Relaxed structures from a DFT study of Cl substituting for Co at the Σ5 (310)[001] symmetric tilt grain boundary in fluorite CoSi2

They can include metastable forms and reference structures, such as a clean host or a free molecule. Learned potentials proposed many of the starting structures, and made any amorphous part.

A periodic cell (1 Cl, 57 Co and 116 Si atoms), relaxed in r2SCAN with the first 30 atoms held:
174
Lattice="10.6311 0 0 0 8.4046 0 0 0 24.8159" pbc="T T T"
Co 2.725 0.786 0.029
Si 3.656 7.072 0.006
Co 8.019 0.847 0.064
Si 0.061 6.964 0.959
Si 1.296 2.67 1.147
Si 9.299 2.707 1.142
Si 6.72 2.503 1.173
Si 3.938 2.69 1.153
Co 5.468 6.508 1.215
Co 7.831 4.404 1.833
Si 4.041 0.046 1.969
Si 6.635 0.032 1.978
Si 9.235 0.237 1.963
Si 1.421 0.259 1.953
Co 2.629 4.325 1.968
Co 8.079 4.057 22.852
Si 1.355 8.123 22.975
Si 9.35 8.109 22.986
Si 1.401 2.174 23.518
Si 9.254 2.189 23.509
Co 5.449 6.568 23.541
Si 6.733 2.352 23.583
Si 3.936 2.537 23.591
Co 0.077 6.292 23.7
Co 10.608 3.738 24.37
Si 6.377 4.64 24.621
Co 4.04 4.792 24.641
Si 8.87 5.306 24.746
Si 1.798 5.151 24.792
Si 7.248 7.15 24.793
Co 5.314 1.76 2.712
Co 10.606 1.841 2.796
Si 1.336 5.965 2.81
Si 9.269 5.973 2.771
Si 3.975 5.949 2.858
Si 6.674 5.984 2.991
Si 6.618 3.45 3.641
Si 1.343 3.479 3.647
Si 9.225 3.501 3.6
Co 2.647 7.68 3.619
Si 3.975 3.437 3.654
Co 8.004 7.69 3.657
Co 10.592 5.134 4.444
Si 1.299 0.93 4.468
Si 3.997 0.932 4.473
Si 6.617 0.925 4.484
Si 9.317 0.95 4.48
Co 5.299 5.104 4.533
Co 2.645 2.586 5.314
Co 7.957 2.602 5.292
Si 1.324 6.791 5.305
Si 3.959 6.799 5.319
Si 6.646 6.812 5.35
Si 9.284 6.794 5.331
Co 10.615 0.057 6.149
Si 1.292 4.271 6.137
Co 5.301 0.064 6.163
Si 3.953 4.256 6.164
Si 6.649 4.267 6.17
Si 9.305 4.264 6.152
Si 1.33 1.702 6.958
Si 3.962 1.715 6.992
Si 6.642 1.729 7.005
Si 9.262 1.712 6.961
Co 2.637 5.932 7.012
Co 7.964 5.942 7.014
Co 5.31 3.424 7.807
Si 1.281 7.589 7.807
Si 3.997 7.586 7.837
Si 9.301 7.613 7.821
Co 0.003 3.371 7.871
Si 6.597 7.59 7.856
Co 2.619 0.819 8.708
Co 7.94 0.849 8.737
Si 1.344 5.076 8.671
Si 3.964 5.071 8.681
Si 6.643 5.082 8.679
Si 9.276 5.081 8.65
Si 1.489 2.637 9.32
Si 9.12 2.633 9.294
Si 3.997 2.546 9.393
Si 6.567 2.587 9.532
Co 10.611 6.717 9.534
Co 5.289 6.725 9.624
Si 1.51 8.141 10.337
Si 9.054 8.189 10.342
Si 3.991 0.04 10.369
Si 6.534 0.048 10.384
Co 2.695 4.138 10.45
Co 8.019 4.187 10.363
Cl 10.611 1.2 11.184
Co 5.142 1.848 11.166
Si 1.258 5.774 11.171
Si 6.645 5.787 11.195
Si 9.256 5.904 11.157
Si 3.877 5.962 11.169
Co 2.547 7.501 12.341
Co 7.912 7.603 12.34
Si 3.282 1.241 12.399
Si 6.993 1.342 12.384
Si 8.623 3.251 12.384
Co 6.477 3.661 12.426
Si 4.225 3.802 12.42
Si 1.822 3.27 12.473
Co 10.463 4.54 12.492
Si 10.522 2.081 13.461
Co 5.148 1.823 13.613
Si 6.67 5.817 13.582
Si 1.323 5.872 13.649
Si 3.89 6.002 13.602
Si 9.226 6.037 13.648
Si 9.247 0.035 14.23
Si 1.362 8.398 14.247
Si 3.987 0.023 14.415
Si 6.591 0.029 14.384
Co 2.753 4.201 14.374
Co 8.067 4.254 14.415
Co 5.318 6.726 15.148
Si 6.637 2.593 15.194
Co 0.007 6.832 15.216
Si 1.391 2.611 15.348
Si 3.979 2.537 15.38
Si 9.252 2.624 15.424
Co 2.598 0.807 16.028
Co 8.001 0.839 15.991
Si 4.028 5.041 16.11
Si 6.657 5.046 16.098
Si 1.359 5.079 16.098
Si 9.336 5.099 16.12
Si 1.348 7.535 16.943
Si 4.002 7.554 16.911
Si 6.649 7.559 16.889
Si 9.289 7.569 16.929
Co 0.034 3.411 16.983
Co 5.352 3.355 16.952
Si 3.998 1.634 17.747
Si 6.663 1.642 17.732
Si 1.324 1.651 17.771
Si 9.321 1.655 17.762
Co 2.703 5.873 17.769
Co 7.958 5.889 17.768
Si 1.407 4.171 18.621
Si 4.002 4.159 18.625
Si 6.662 4.181 18.623
Si 9.252 4.17 18.604
Co 0.011 8.362 18.599
Co 5.332 8.363 18.593
Co 2.686 2.437 19.434
Co 7.966 2.455 19.438
Si 9.322 6.666 19.442
Si 1.341 6.663 19.453
Si 4.019 6.672 19.485
Si 6.647 6.675 19.482
Si 9.283 0.764 20.241
Co 10.625 4.937 20.246
Si 1.384 0.737 20.26
Si 4.015 0.769 20.307
Si 6.647 0.776 20.289
Co 5.319 4.961 20.343
Si 1.283 3.197 21.074
Si 9.339 3.218 21.096
Si 3.947 3.293 21.121
Si 6.679 3.288 21.126
Co 2.682 7.489 21.184
Co 8.028 7.511 21.166
Si 6.752 5.745 21.907
Si 1.344 5.782 21.865
Si 9.32 5.755 21.928
Co 0.003 1.384 21.963
Co 5.318 1.651 22.039
Si 3.947 5.694 22.063
Co 2.458 4.053 22.784
Si 4.037 8.342 22.797
Si 6.652 8.335 22.761

A periodic cell (1 Cl, 57 Co and 116 Si atoms), relaxed in r2SCAN with the first 30 atoms held:
174
Lattice="10.6311 0 0 0 8.4046 0 0 0 24.8159" pbc="T T T"
Co 2.725 0.786 0.029
Si 3.656 7.072 0.006
Co 8.019 0.847 0.064
Si 0.061 6.964 0.959
Si 1.296 2.67 1.147
Si 9.299 2.707 1.142
Si 6.72 2.503 1.173
Si 3.938 2.69 1.153
Co 5.468 6.508 1.215
Co 7.831 4.404 1.833
Si 4.041 0.046 1.969
Si 6.635 0.032 1.978
Si 9.235 0.237 1.963
Si 1.421 0.259 1.953
Co 2.629 4.325 1.968
Co 8.079 4.057 22.852
Si 1.355 8.123 22.975
Si 9.35 8.109 22.986
Si 1.401 2.174 23.518
Si 9.254 2.189 23.509
Co 5.449 6.568 23.541
Si 6.733 2.352 23.583
Si 3.936 2.537 23.591
Co 0.077 6.292 23.7
Co 10.608 3.738 24.37
Si 6.377 4.64 24.621
Co 4.04 4.792 24.641
Si 8.87 5.306 24.746
Si 1.798 5.151 24.792
Si 7.248 7.15 24.793
Co 5.316 1.773 2.711
Co 10.606 1.853 2.792
Si 1.357 5.993 2.802
Si 9.259 5.998 2.763
Si 3.974 5.966 2.858
Si 6.686 6.007 2.99
Si 1.333 3.509 3.638
Si 3.989 3.471 3.645
Si 6.618 3.476 3.638
Si 9.237 3.529 3.598
Co 2.655 7.712 3.619
Co 8.006 7.72 3.657
Co 10.595 5.187 4.421
Si 1.312 0.979 4.468
Si 3.998 0.975 4.47
Si 6.633 0.972 4.479
Si 9.307 1 4.485
Co 5.312 5.143 4.529
Co 2.655 2.644 5.297
Co 7.959 2.656 5.295
Si 1.312 6.857 5.29
Si 3.991 6.858 5.302
Si 6.644 6.861 5.345
Si 9.296 6.856 5.332
Co 10.614 0.129 6.133
Si 1.317 4.343 6.101
Si 9.283 4.348 6.128
Co 5.322 0.134 6.158
Si 3.973 4.307 6.163
Si 6.661 4.329 6.177
Si 1.299 1.823 6.947
Si 3.994 1.817 6.976
Si 6.664 1.799 7.025
Si 9.278 1.807 7.008
Co 2.658 6.017 6.97
Co 7.964 6.028 7.013
Co 5.34 3.495 7.833
Co 10.622 3.515 7.788
Si 1.301 7.681 7.789
Si 3.994 7.676 7.812
Si 9.295 7.713 7.828
Si 6.619 7.686 7.861
Co 2.615 0.958 8.612
Si 1.336 5.183 8.575
Si 3.981 5.154 8.626
Si 9.295 5.175 8.649
Co 7.968 0.941 8.747
Si 6.675 5.15 8.678
Si 3.984 2.619 9.415
Si 1.303 2.678 9.457
Si 9.31 2.661 9.47
Co 10.615 6.914 9.521
Si 6.619 2.682 9.575
Co 5.293 6.823 9.596
Si 3.949 0.13 10.226
Si 1.183 0.323 10.215
Co 2.702 4.289 10.326
Si 6.647 0.075 10.381
Co 8.052 4.316 10.379
Si 9.266 0.171 10.533
Si 0.997 5.54 10.944
Co 5.203 1.753 11.139
Si 9.2 6.13 11.12
Si 4.136 5.788 11.168
Si 6.689 5.923 11.16
Co 10.571 1.955 11.258
Si 1.576 3.294 12.116
Si 4.016 3.432 12.073
Co 10.181 4.427 12.242
Si 8.481 3.004 12.25
Co 6.251 3.908 12.31
Si 3.38 1.027 12.382
Si 6.938 1.291 12.441
Cl 1.736 6.998 12.443
Co 7.894 7.549 12.477
Si 10.619 1.432 13.392
Si 4.263 5.47 13.493
Co 5.13 1.839 13.645
Si 6.733 5.775 13.611
Si 9.226 5.889 13.635
Si 1.03 5.239 13.738
Co 2.764 3.868 14.154
Co 8.053 4.075 14.331
Si 9.195 8.213 14.405
Si 6.573 8.356 14.408
Si 3.973 0.007 14.505
Si 1.335 8.299 14.651
Co 5.254 6.628 15.123
Si 1.341 2.397 15.278
Si 9.266 2.403 15.271
Si 6.642 2.461 15.262
Co 0.027 6.565 15.282
Si 3.958 2.381 15.457
Si 3.97 4.898 16.041
Co 7.942 0.693 16.077
Si 1.368 4.875 16.144
Si 6.653 4.932 16.071
Si 9.269 4.896 16.114
Co 2.637 0.704 16.221
Co 0.001 3.223 16.911
Si 6.602 7.422 16.916
Co 5.326 3.283 16.97
Si 1.316 7.399 17.016
Si 4.007 7.414 16.961
Si 9.293 7.434 16.951
Si 9.284 1.539 17.767
Si 1.295 1.552 17.835
Si 4.024 1.563 17.843
Si 6.637 1.563 17.769
Co 2.688 5.722 17.752
Co 7.94 5.767 17.761
Si 1.336 4.049 18.612
Si 6.644 4.092 18.637
Si 9.276 4.059 18.577
Co 5.328 8.263 18.634
Co 10.616 8.266 18.634
Si 3.994 4.069 18.656
Si 9.287 6.579 19.445
Co 2.66 2.374 19.471
Co 7.96 2.391 19.454
Si 1.344 6.574 19.46
Si 3.994 6.579 19.485
Si 6.655 6.591 19.493
Co 10.61 4.88 20.243
Si 1.358 0.667 20.286
Si 4.009 0.713 20.327
Si 6.64 0.718 20.303
Si 9.28 0.709 20.261
Co 5.313 4.897 20.355
Si 1.27 3.163 21.092
Si 6.686 3.249 21.136
Si 9.328 3.176 21.1
Si 3.928 3.251 21.134
Co 2.679 7.434 21.186
Co 8.019 7.466 21.181
Si 1.321 5.745 21.868
Si 6.735 5.706 21.916
Si 9.325 5.73 21.932
Co 10.628 1.368 21.974
Co 5.314 1.627 22.047
Si 3.956 5.659 22.074
Co 2.454 4.041 22.79
Si 4.029 8.319 22.796
Si 6.653 8.325 22.767

A periodic cell (1 Cl, 57 Co and 116 Si atoms), relaxed in r2SCAN with the first 30 atoms held:
174
Lattice="10.6311 0 0 0 8.4046 0 0 0 24.8159" pbc="T T T"
Co 2.725 0.786 0.029
Si 3.656 7.072 0.006
Co 8.019 0.847 0.064
Si 0.061 6.964 0.959
Si 1.296 2.67 1.147
Si 9.299 2.707 1.142
Si 6.72 2.503 1.173
Si 3.938 2.69 1.153
Co 5.468 6.508 1.215
Co 7.831 4.404 1.833
Si 4.041 0.046 1.969
Si 6.635 0.032 1.978
Si 9.235 0.237 1.963
Si 1.421 0.259 1.953
Co 2.629 4.325 1.968
Co 8.079 4.057 22.852
Si 1.355 8.123 22.975
Si 9.35 8.109 22.986
Si 1.401 2.174 23.518
Si 9.254 2.189 23.509
Co 5.449 6.568 23.541
Si 6.733 2.352 23.583
Si 3.936 2.537 23.591
Co 0.077 6.292 23.7
Co 10.608 3.738 24.37
Si 6.377 4.64 24.621
Co 4.04 4.792 24.641
Si 8.87 5.306 24.746
Si 1.798 5.151 24.792
Si 7.248 7.15 24.793
Co 5.314 1.774 2.714
Co 10.606 1.856 2.793
Si 1.36 5.998 2.803
Si 9.256 6.005 2.764
Si 3.969 5.972 2.859
Si 6.682 6.009 2.994
Si 1.333 3.514 3.648
Si 6.607 3.489 3.633
Si 9.239 3.538 3.595
Co 2.657 7.718 3.622
Si 3.986 3.475 3.654
Co 7.998 7.727 3.663
Co 10.6 5.201 4.423
Si 1.323 0.994 4.469
Si 3.994 0.983 4.482
Si 6.62 0.977 4.49
Si 9.299 1.012 4.482
Co 5.299 5.155 4.535
Co 2.661 2.653 5.318
Co 7.942 2.677 5.289
Si 1.321 6.864 5.302
Si 3.978 6.865 5.32
Si 9.304 6.874 5.325
Si 6.631 6.877 5.353
Co 10.628 0.153 6.127
Si 1.332 4.369 6.113
Si 9.287 4.355 6.112
Co 5.299 0.146 6.184
Si 3.963 4.33 6.183
Si 6.637 4.345 6.187
Si 1.331 1.819 6.995
Si 3.959 1.823 7.032
Si 9.288 1.842 6.959
Si 6.616 1.852 6.997
Co 2.657 6.036 7.01
Co 7.966 6.037 7.011
Co 0.017 3.527 7.775
Si 1.322 7.718 7.781
Si 9.284 7.745 7.782
Co 5.302 3.535 7.876
Si 3.995 7.692 7.859
Si 6.614 7.69 7.867
Si 9.334 5.205 8.589
Co 2.609 0.936 8.733
Co 7.936 1.003 8.678
Si 1.313 5.209 8.652
Si 3.942 5.182 8.695
Si 6.688 5.168 8.678
Si 9.307 2.705 9.389
Si 1.285 2.675 9.5
Si 3.903 2.705 9.451
Co 0.007 7.024 9.505
Si 6.608 2.723 9.586
Co 5.341 6.804 9.664
Si 9.425 0.36 10.189
Si 3.954 0.093 10.324
Si 6.547 0.241 10.281
Co 2.571 4.324 10.438
Co 8.123 4.321 10.384
Si 1.315 0.244 10.568
Si 9.46 5.918 10.935
Co 5.113 1.853 11.129
Si 1.345 6.142 11.096
Si 6.52 5.663 11.188
Si 3.869 6.06 11.165
Co 10.522 2.016 11.266
Co 0.105 4.488 12.036
Co 6.561 3.544 12.242
Si 4.253 3.817 12.229
Si 1.821 3.002 12.291
Si 3.343 1.204 12.379
Si 6.9 1.285 12.429
Si 8.787 3.106 12.388
Co 2.567 7.502 12.488
Cl 8.681 7.339 12.598
Si 10.624 1.471 13.399
Co 5.058 1.962 13.616
Si 6.453 5.444 13.554
Si 1.374 5.688 13.579
Si 3.885 5.905 13.594
Si 9.579 5.325 13.721
Co 2.8 3.992 14.254
Si 6.484 0.136 14.439
Co 7.971 4.027 14.386
Si 1.398 8.138 14.401
Si 3.961 8.381 14.392
Si 9.44 8.213 14.668
Co 5.353 6.661 15.082
Si 1.371 2.405 15.224
Si 6.606 2.446 15.33
Si 9.285 2.416 15.268
Co 0.051 6.49 15.28
Si 3.93 2.411 15.453
Co 7.983 0.677 16.049
Co 2.627 0.666 16.098
Si 1.427 4.835 16.076
Si 4.027 4.937 16.073
Si 6.646 4.936 16.1
Si 9.265 4.868 16.152
Co 0.03 3.199 16.896
Si 4.021 7.424 16.92
Si 6.635 7.415 16.921
Co 5.315 3.269 16.996
Si 1.343 7.389 16.968
Si 9.313 7.377 16.994
Si 1.331 1.516 17.784
Si 3.989 1.53 17.803
Si 6.648 1.547 17.775
Si 9.309 1.53 17.77
Co 2.711 5.738 17.752
Co 7.948 5.743 17.783
Si 9.301 4.033 18.581
Si 1.355 4.05 18.581
Co 0.008 8.251 18.617
Co 5.33 8.256 18.611
Si 3.987 4.064 18.662
Si 6.646 4.075 18.655
Co 7.976 2.372 19.448
Si 1.361 6.567 19.448
Co 2.658 2.36 19.455
Si 4 6.581 19.488
Si 6.653 6.585 19.493
Si 9.302 6.573 19.46
Co 10.624 4.872 20.235
Si 1.362 0.66 20.277
Si 4.014 0.705 20.312
Si 6.639 0.711 20.298
Si 9.299 0.69 20.255
Co 5.311 4.891 20.359
Si 1.277 3.153 21.081
Si 3.924 3.242 21.128
Si 6.695 3.24 21.131
Si 9.334 3.171 21.099
Co 2.681 7.434 21.189
Co 8.021 7.462 21.174
Si 1.325 5.745 21.865
Si 6.735 5.706 21.915
Si 9.332 5.723 21.928
Co 0 1.368 21.973
Co 5.315 1.625 22.043
Si 3.956 5.655 22.075
Co 2.453 4.037 22.787
Si 4.03 8.319 22.793
Si 6.656 8.322 22.764

A periodic cell (1 Cl, 57 Co and 116 Si atoms), relaxed in r2SCAN with the first 30 atoms held:
174
Lattice="10.6311 0 0 0 8.4046 0 0 0 24.8159" pbc="T T T"
Co 2.725 0.786 0.029
Si 3.656 7.072 0.006
Co 8.019 0.847 0.064
Si 0.061 6.964 0.959
Si 1.296 2.67 1.147
Si 9.299 2.707 1.142
Si 6.72 2.503 1.173
Si 3.938 2.69 1.153
Co 5.468 6.508 1.215
Co 7.831 4.404 1.833
Si 4.041 0.046 1.969
Si 6.635 0.032 1.978
Si 9.235 0.237 1.963
Si 1.421 0.259 1.953
Co 2.629 4.325 1.968
Co 8.079 4.057 22.852
Si 1.355 8.123 22.975
Si 9.35 8.109 22.986
Si 1.401 2.174 23.518
Si 9.254 2.189 23.509
Co 5.449 6.568 23.541
Si 6.733 2.352 23.583
Si 3.936 2.537 23.591
Co 0.077 6.292 23.7
Co 10.608 3.738 24.37
Si 6.377 4.64 24.621
Co 4.04 4.792 24.641
Si 8.87 5.306 24.746
Si 1.798 5.151 24.792
Si 7.248 7.15 24.793
Co 5.316 1.772 2.716
Co 10.606 1.848 2.8
Si 1.356 5.989 2.809
Si 9.261 5.994 2.768
Si 3.976 5.964 2.866
Si 6.679 6.002 2.995
Si 1.336 3.502 3.647
Si 6.618 3.474 3.645
Si 9.239 3.525 3.603
Co 2.651 7.706 3.629
Si 3.982 3.463 3.655
Co 8.008 7.716 3.663
Co 10.6 5.181 4.427
Si 1.305 0.964 4.486
Si 3.996 0.967 4.477
Si 6.629 0.963 4.49
Si 9.318 0.984 4.503
Co 5.303 5.137 4.542
Co 2.651 2.627 5.313
Co 7.964 2.649 5.302
Si 1.319 6.843 5.32
Si 3.967 6.84 5.33
Si 6.644 6.856 5.349
Si 9.309 6.853 5.335
Si 1.32 4.335 6.119
Si 9.3 4.333 6.14
Co 5.309 0.117 6.166
Co 10.624 0.11 6.175
Si 3.95 4.31 6.17
Si 6.66 4.324 6.182
Si 1.328 1.785 6.999
Si 3.964 1.777 7.004
Si 6.647 1.796 7.017
Si 9.288 1.797 7.001
Co 2.633 5.996 7.022
Co 7.983 6.025 7.004
Co 0.029 3.498 7.802
Co 5.3 3.486 7.822
Si 3.991 7.656 7.832
Si 1.286 7.651 7.87
Si 6.62 7.671 7.863
Si 9.315 7.687 7.886
Si 6.63 5.167 8.627
Si 9.329 5.17 8.642
Co 2.623 0.889 8.688
Co 7.957 0.937 8.732
Si 1.342 5.135 8.714
Si 3.957 5.133 8.673
Si 3.942 2.617 9.402
Si 9.338 2.653 9.418
Si 1.324 2.618 9.495
Si 6.624 2.679 9.526
Co 0.012 6.83 9.615
Co 5.285 6.8 9.593
Si 3.966 0.09 10.326
Co 8.015 4.372 10.267
Si 6.592 0.099 10.352
Co 2.685 4.242 10.434
Si 1.355 0.102 10.483
Si 9.25 0.127 10.459
Co 5.198 1.864 11.115
Si 3.907 6.021 11.147
Si 9.17 6.13 11.149
Co 10.612 1.821 11.159
Si 6.633 5.873 11.164
Si 1.361 6.003 11.202
Si 8.732 2.956 11.796
Si 1.875 2.938 12.215
Co 6.601 3.63 12.279
Si 4.299 3.797 12.275
Si 3.448 1.216 12.385
Si 6.955 1.333 12.422
Co 2.709 7.532 12.443
Co 7.768 7.655 12.444
Si 0.058 1.321 13.289
Cl 9.978 3.988 13.267
Co 5.189 1.908 13.624
Si 6.66 5.7 13.561
Si 1.424 5.854 13.571
Si 3.936 5.899 13.592
Si 9.149 6.124 13.554
Co 2.738 4.024 14.216
Co 8.082 4.14 14.436
Si 1.492 8.216 14.379
Si 4.027 8.393 14.411
Si 6.556 8.386 14.421
Si 9.128 8.352 14.39
Co 5.317 6.627 15.15
Si 1.382 2.4 15.194
Co 10.628 6.653 15.159
Si 6.653 2.51 15.263
Si 3.952 2.446 15.399
Si 9.222 2.367 15.385
Si 1.357 4.917 16.008
Co 2.662 0.705 16.097
Co 7.913 0.716 16.106
Si 3.985 4.941 16.054
Si 6.665 4.961 16.09
Si 9.315 4.988 16.142
Co 0.029 3.238 16.844
Si 1.311 7.445 16.914
Si 4.012 7.442 16.931
Si 6.608 7.436 16.936
Si 9.303 7.462 16.921
Co 5.325 3.304 16.958
Co 2.655 5.767 17.716
Si 1.335 1.555 17.755
Si 4.001 1.569 17.781
Si 6.615 1.583 17.785
Si 9.297 1.562 17.776
Co 7.968 5.792 17.779
Si 1.341 4.072 18.557
Si 3.976 4.1 18.626
Si 6.65 4.113 18.631
Si 9.298 4.066 18.558
Co 0.004 8.286 18.59
Co 5.308 8.281 18.631
Co 2.656 2.391 19.437
Co 7.968 2.405 19.449
Si 1.341 6.593 19.431
Si 9.31 6.606 19.444
Si 3.976 6.592 19.462
Si 6.652 6.612 19.487
Si 9.296 0.712 20.245
Co 10.619 4.884 20.224
Si 1.36 0.684 20.255
Si 3.998 0.733 20.315
Si 6.637 0.731 20.297
Co 5.304 4.912 20.339
Si 1.276 3.168 21.073
Si 9.333 3.185 21.096
Si 3.925 3.257 21.116
Si 6.683 3.259 21.128
Co 2.671 7.448 21.177
Co 8.025 7.478 21.173
Si 6.734 5.717 21.904
Si 9.33 5.732 21.921
Si 1.322 5.751 21.855
Co 0.002 1.372 21.965
Co 5.313 1.634 22.042
Si 3.95 5.668 22.066
Co 2.454 4.042 22.783
Si 4.028 8.321 22.788
Si 6.653 8.326 22.762

A periodic cell (58 Co and 116 Si atoms), relaxed in r2SCAN with the first 30 atoms held:
174
Lattice="10.6311 0 0 0 8.4046 0 0 0 24.8159" pbc="T T T"
Co 2.725 0.786 0.029
Si 3.656 7.072 0.006
Co 8.019 0.847 0.064
Si 0.061 6.964 0.959
Si 1.296 2.67 1.147
Si 9.299 2.707 1.142
Si 6.72 2.503 1.173
Si 3.938 2.69 1.153
Co 5.468 6.508 1.215
Co 7.831 4.404 1.833
Si 4.041 0.046 1.969
Si 6.635 0.032 1.978
Si 9.235 0.237 1.963
Si 1.421 0.259 1.953
Co 2.629 4.325 1.968
Co 8.079 4.057 22.852
Si 1.355 8.123 22.975
Si 9.35 8.109 22.986
Si 1.401 2.174 23.518
Si 9.254 2.189 23.509
Co 5.449 6.568 23.541
Si 6.733 2.352 23.583
Si 3.936 2.537 23.591
Co 0.077 6.292 23.7
Co 10.608 3.738 24.37
Si 6.377 4.64 24.621
Co 4.04 4.792 24.641
Si 8.87 5.306 24.746
Si 1.798 5.151 24.792
Si 7.248 7.15 24.793
Co 5.315 1.775 2.722
Co 10.606 1.85 2.805
Si 1.353 5.99 2.82
Si 9.261 5.996 2.779
Si 3.973 5.968 2.873
Si 6.679 6.006 3.002
Si 9.238 3.528 3.614
Co 2.65 7.713 3.634
Si 1.336 3.508 3.659
Si 3.979 3.469 3.668
Si 6.617 3.48 3.656
Co 8.006 7.723 3.671
Co 10.596 5.185 4.447
Si 1.306 0.976 4.501
Si 3.991 0.979 4.49
Si 6.628 0.973 4.503
Si 9.316 0.994 4.517
Co 5.301 5.147 4.554
Co 2.646 2.642 5.338
Co 7.963 2.659 5.318
Si 1.314 6.857 5.33
Si 3.968 6.854 5.343
Si 6.641 6.867 5.366
Si 9.306 6.867 5.353
Co 5.304 0.135 6.185
Co 10.624 0.127 6.193
Si 1.311 4.348 6.151
Si 3.952 4.323 6.192
Si 6.66 4.337 6.198
Si 9.297 4.344 6.169
Si 1.315 1.812 7.028
Si 3.958 1.796 7.039
Si 6.65 1.809 7.043
Si 9.286 1.819 7.038
Co 2.631 6.021 7.031
Co 7.982 6.04 7.028
Co 0.01 3.515 7.853
Co 5.314 3.499 7.851
Si 1.288 7.682 7.888
Si 3.978 7.689 7.861
Si 6.621 7.692 7.883
Si 9.307 7.711 7.903
Co 2.599 0.932 8.738
Si 1.327 5.177 8.72
Si 3.965 5.159 8.678
Si 6.648 5.174 8.663
Si 9.323 5.202 8.685
Co 7.961 0.957 8.761
Si 3.945 2.656 9.436
Si 9.293 2.666 9.507
Si 1.309 2.669 9.554
Si 6.629 2.703 9.592
Co 5.296 6.816 9.611
Co 10.628 6.904 9.644
Co 8.028 4.369 10.321
Si 3.949 0.097 10.351
Si 6.597 0.1 10.367
Co 2.689 4.307 10.424
Si 1.294 0.202 10.537
Si 9.259 0.207 10.54
Co 5.18 1.841 11.14
Si 6.651 5.899 11.182
Si 1.369 6.037 11.163
Si 3.916 6.049 11.166
Si 9.208 6.105 11.169
Co 10.557 1.997 11.289
Si 1.762 3.125 12.185
Si 8.9 3.417 12.202
Si 4.268 3.766 12.248
Co 6.604 3.597 12.282
Si 3.358 1.263 12.395
Si 7.001 1.354 12.401
Co 2.644 7.531 12.444
Co 7.836 7.642 12.409
Si 10.594 1.172 13.283
Si 1.296 5.739 13.538
Si 9.316 5.818 13.523
Co 5.178 1.838 13.609
Si 6.685 5.691 13.566
Si 3.897 5.874 13.596
Co 0.042 3.333 13.822
Co 2.658 4.045 14.25
Co 8.114 4.112 14.34
Si 1.488 8.174 14.392
Si 9.1 8.175 14.383
Si 4.018 8.354 14.384
Si 6.553 8.351 14.369
Co 5.316 6.596 15.132
Si 6.642 2.492 15.224
Co 0.006 6.622 15.193
Si 1.482 2.329 15.257
Si 9.164 2.344 15.258
Si 3.97 2.439 15.37
Si 1.383 4.95 16.045
Co 2.688 0.667 16.096
Co 7.912 0.696 16.054
Si 3.986 4.924 16.05
Si 6.675 4.935 16.058
Si 9.278 4.974 16.086
Co 0.018 3.244 16.711
Co 5.329 3.287 16.943
Si 1.326 7.426 16.919
Si 4.032 7.419 16.93
Si 6.604 7.425 16.912
Si 9.298 7.45 16.906
Si 1.324 1.553 17.727
Si 9.301 1.559 17.708
Co 2.677 5.759 17.739
Si 4.012 1.553 17.771
Si 6.63 1.566 17.751
Co 7.959 5.783 17.756
Si 1.325 4.056 18.512
Si 9.308 4.057 18.5
Si 3.989 4.086 18.621
Si 6.652 4.103 18.613
Co 0.001 8.291 18.567
Co 5.324 8.275 18.626
Co 2.642 2.386 19.409
Co 7.99 2.401 19.413
Si 1.34 6.596 19.425
Si 9.307 6.604 19.421
Si 3.988 6.591 19.473
Si 6.658 6.601 19.477
Si 1.353 0.677 20.248
Si 9.302 0.708 20.23
Co 10.615 4.871 20.183
Si 3.998 0.73 20.3
Si 6.651 0.732 20.284
Co 5.313 4.899 20.338
Si 1.276 3.167 21.062
Si 3.918 3.248 21.103
Si 6.698 3.248 21.111
Si 9.333 3.182 21.084
Co 2.667 7.447 21.176
Co 8.032 7.474 21.165
Si 1.31 5.741 21.838
Si 6.74 5.714 21.9
Si 9.34 5.723 21.905
Co -0.001 1.374 21.959
Co 5.316 1.633 22.031
Si 3.951 5.665 22.059
Co 2.453 4.042 22.775
Si 4.03 8.321 22.783
Si 6.655 8.323 22.753
